Relaxed point defects in NdMg2P2 (P-3m1)

Each is one defect in a periodic cell, named by the atoms that it adds and removes. Nearby atoms may have rearranged, and its site needn't be the most stable one. Unless it was free, the lattice is the bulk crystal's, which may come from another functional.

One interstitial H atom (HMg6Nd3P6), relaxed in r2SCAN with the lattice free:
16
Lattice="0 0 7.1052 6.3255 3.652 0 -6.3255 3.652 0" pbc="T T T"
P -4.138 4.884 1.734
P 0.079 4.884 1.734
P -2.029 1.231 1.971
Mg -4.157 2.46 2.556
Mg 0.098 2.46 2.556
Mg -2.029 6.079 2.556
Mg -4.138 4.883 4.428
Mg 0.079 4.883 4.428
Mg -2.029 1.231 4.549
P -4.212 2.492 5.199
P 0.153 2.492 5.199
P -2.029 6.015 5.199
H -2.029 1.231 6.537
Nd -0.047 0.087 7.021
Nd -2.029 3.521 7.021
Nd 2.314 3.739 7.021
